Relaxed surfaces of RhCu3H (P63mc)

Miller indices refer to the conventional cell with roughly a = 5.3 Å, c = 12.8 Å. A slab's termination, or an adsorbate's site, needn't be the most stable one. Unless it was free, the lattice is the bulk crystal's, which may come from another functional.

A (0001) slab (18 Cu, 6 H and 6 Rh atoms), relaxed in RPBE with the first 15 atoms held:
30
Lattice="5.3624 0 0 -2.6812 4.644 0 0 0 26.4092" pbc="T T F"
Cu 1.341 0.774 10.421
Cu 4.022 0.774 10.421
Rh 0 3.096 10.417
Cu 2.681 3.096 10.421
Cu 2.681 0.041 12.523
Cu 1.376 2.301 12.523
Cu 3.986 2.301 12.523
Rh 0 0 12.664
H 0 1.513 13.745
H -1.371 3.888 13.745
H 1.371 3.888 13.745
Rh 0 3.096 14.75
Cu 1.376 0.794 14.892
Cu 3.987 0.794 14.892
Cu 2.681 3.056 14.892
H 1.459 0.842 7.351
H 3.903 0.842 7.351
H 2.681 2.959 7.351
Cu 0 1.535 8.249
Cu -1.352 3.877 8.249
Cu 1.352 3.877 8.249
Rh 2.681 1.548 8.298
Rh 2.681 1.548 17.033
Cu 0 1.561 16.969
Cu -1.329 3.863 16.969
Cu 1.329 3.863 16.969
Rh 0 0 19.045
Cu -1.313 2.338 19.105
Cu 1.313 2.338 19.105
Cu 0 4.612 19.105

A (0001) slab (18 Cu, 6 H and 6 Rh atoms), relaxed in RPBE with the first 19 atoms held:
30
Lattice="5.3624 0 0 -2.6812 4.644 0 0 0 26.4092" pbc="T T F"
Rh 0 0 6.114
Cu -1.313 2.338 6.054
Cu 1.313 2.338 6.054
Cu 0 4.612 6.054
Rh 2.681 1.548 8.126
Cu 0 1.561 8.19
Cu -1.329 3.863 8.19
Cu 1.329 3.863 8.19
Cu 1.376 0.794 10.267
Cu 3.987 0.794 10.267
Cu 2.681 3.056 10.267
Rh 0 3.096 10.409
H 0 1.513 11.414
H -1.371 3.888 11.414
H 1.371 3.888 11.414
Rh 0 0 12.495
Cu 2.681 0.041 12.636
Cu 1.376 2.301 12.636
Cu 3.986 2.301 12.636
Cu 1.313 0.758 14.704
Cu 4.049 0.758 14.704
Cu 2.681 3.127 14.704
Rh 0 3.096 14.8
Rh 2.681 1.548 16.823
Cu 0 1.524 16.917
Cu -1.361 3.882 16.917
Cu 1.361 3.882 16.917
H 1.47 0.849 17.791
H 3.893 0.849 17.791
H 2.681 2.947 17.791

A (0001) slab with C added as an adsorbate (1 C, 18 Cu, 6 H and 6 Rh atoms), relaxed in RPBE with the first 22 atoms held:
31
Lattice="5.3624 0 0 -2.6812 4.644 0 0 0 26.4092" pbc="T T F"
H 1.459 0.842 6.101
H 3.903 0.842 6.101
H 2.681 2.959 6.101
Cu 0 1.535 6.999
Rh 2.681 1.548 7.048
Cu -1.352 3.877 6.999
Cu 1.352 3.877 6.999
Cu 1.341 0.774 9.171
Cu 4.022 0.774 9.171
Rh 0 3.096 9.167
Cu 2.681 3.096 9.171
Cu 2.681 0.041 11.273
Cu 1.376 2.301 11.273
Cu 3.986 2.301 11.273
Rh 0 0 11.414
H 0 1.513 12.495
H -1.371 3.888 12.495
H 1.371 3.888 12.495
Rh 0 3.096 13.5
Cu 1.376 0.794 13.642
Cu 3.987 0.794 13.642
Cu 2.681 3.056 13.642
Cu 0 1.528 15.708
Cu -1.312 3.83 15.707
Cu 1.312 3.83 15.707
Rh 2.681 1.537 15.821
Cu 0 4.45 17.807
Rh 2.681 4.446 17.836
Cu 1.347 2.179 17.971
Cu 4.016 2.179 17.971
C 0 1.172 18.934

A (0001) slab with C added as an adsorbate (1 C, 18 Cu, 6 H and 6 Rh atoms), relaxed in RPBE with the first 22 atoms held:
31
Lattice="5.3624 0 0 -2.6812 4.644 0 0 0 26.4092" pbc="T T F"
H 1.459 0.842 6.101
H 3.903 0.842 6.101
H 2.681 2.959 6.101
Cu 0 1.535 6.999
Rh 2.681 1.548 7.048
Cu -1.352 3.877 6.999
Cu 1.352 3.877 6.999
Cu 1.341 0.774 9.171
Cu 4.022 0.774 9.171
Rh 0 3.096 9.167
Cu 2.681 3.096 9.171
Cu 2.681 0.041 11.273
Cu 1.376 2.301 11.273
Cu 3.986 2.301 11.273
Rh 0 0 11.414
H 0 1.513 12.495
H -1.371 3.888 12.495
H 1.371 3.888 12.495
Rh 0 3.096 13.5
Cu 1.376 0.794 13.642
Cu 3.987 0.794 13.642
Cu 2.681 3.056 13.642
Cu 0 1.62 15.728
Cu -1.335 3.861 15.715
Cu 1.335 3.861 15.715
Rh 2.681 1.533 15.787
Cu 0 4.58 17.824
Rh 2.681 4.624 17.85
Cu 1.331 2.264 17.978
Cu 4.031 2.264 17.978
C 2.681 3.283 18.981
